Relaxed point defects in Li2TaNbO4 (Pmma)

Each is one defect in a periodic cell, named by the atoms that it adds and removes. Nearby atoms may have rearranged, and its site needn't be the most stable one. Unless it was free, the lattice is the bulk crystal's, which may come from another functional.

One interstitial H atom (HLi24Nb12O48Ta12, charge -1), relaxed in r2SCAN+rVV10:
97
Lattice="0 8.6741 -5.0091 0 -8.6741 -5.0091 -10.3984 0 0" pbc="T T T"
Li -5.137 0.01 -9.991
O -9.124 -1.438 -9.155
O -6.46 -1.449 -9.153
O -9.076 1.448 -9.155
O -6.445 1.447 -9.154
Nb -2.586 -1.437 -9.141
Nb -2.533 1.447 -9.027
Ta -7.795 -2.891 -8.337
O -3.961 -2.886 -8.289
O -1.253 -2.889 -8.292
Ta -7.784 -0.001 -8.337
O -3.972 -0.044 -8.289
Ta -7.783 2.895 -8.338
O -3.973 2.938 -8.29
O -1.291 -0.072 -8.12
O -1.29 2.963 -8.123
Li -0.029 1.444 -7.581
Li -5.177 -4.348 -7.488
Li -5.189 -1.456 -7.504
Li -0.011 -1.446 -7.492
Li -5.189 1.448 -7.508
Li -0.01 4.341 -7.493
O -9.139 -2.891 -6.71
O -6.451 -2.892 -6.709
Ta -2.608 -2.908 -6.662
O -9.134 0.003 -6.712
O -6.45 -0.002 -6.708
O -9.134 2.893 -6.713
O -6.449 2.897 -6.708
Ta -2.607 5.803 -6.664
Ta -2.657 -0.019 -6.628
Ta -2.658 2.914 -6.629
Nb -7.789 -4.337 -5.853
O -1.238 -4.334 -5.865
Nb -7.794 -1.447 -5.853
Nb -7.791 1.447 -5.857
Nb -7.794 4.341 -5.854
O -3.851 -7.227 -5.808
O -3.917 -4.357 -5.844
O -3.976 -1.481 -5.839
O -1.291 -1.465 -5.833
O -3.999 1.447 -5.835
O -1.31 1.446 -5.835
O -3.976 4.375 -5.839
O -1.291 4.357 -5.834
Li -0.039 -5.844 -5.138
Li -5.137 -5.789 -4.982
Li -5.182 -2.907 -4.99
Li -0.014 -2.909 -4.998
Li -5.205 -0.001 -4.986
Li -0.039 -0.011 -5.036
Li -5.205 2.896 -4.987
Li -0.04 2.905 -5.035
Li -5.182 5.801 -4.99
Li -0.014 5.8 -4.997
H -0.89 -7.234 -4.5
O -9.118 1.448 -4.161
Nb -2.633 1.447 -4.158
O -9.122 -4.34 -4.145
O -6.46 -4.329 -4.144
Nb -2.587 -4.343 -4.133
Nb -2.627 -1.463 -4.145
O -9.126 -1.444 -4.146
O -6.46 -1.445 -4.145
O -6.458 1.448 -4.148
O -9.126 4.34 -4.147
O -6.46 4.341 -4.145
Nb -2.626 4.359 -4.145
O -1.272 -0.047 -3.385
O -1.272 2.941 -3.385
Ta -7.795 -2.889 -3.328
O -3.961 -2.893 -3.281
O -1.252 -2.892 -3.283
Ta -7.784 -0.001 -3.332
O -3.963 -0.004 -3.276
Ta -7.784 2.896 -3.332
O -3.964 2.898 -3.278
Li -10.335 1.447 -2.678
Li -5.189 -4.323 -2.496
Li -5.176 -1.431 -2.479
Li -0.013 -1.443 -2.52
Li -5.166 1.447 -2.485
Li -0.012 4.337 -2.518
O -9.139 -2.888 -1.701
O -6.451 -2.886 -1.7
O -9.117 -0.002 -1.714
O -6.437 0.001 -1.703
Ta -2.554 0.023 -1.686
O -9.116 2.897 -1.714
O -6.437 2.894 -1.704
Ta -2.555 2.874 -1.687
O -1.144 1.449 -1.368
O -1.239 -1.446 -0.857
Nb -7.788 -1.443 -0.844
O -3.916 -1.424 -0.835
Nb -7.775 1.447 -0.849
Li -0.033 0.054 -0.127
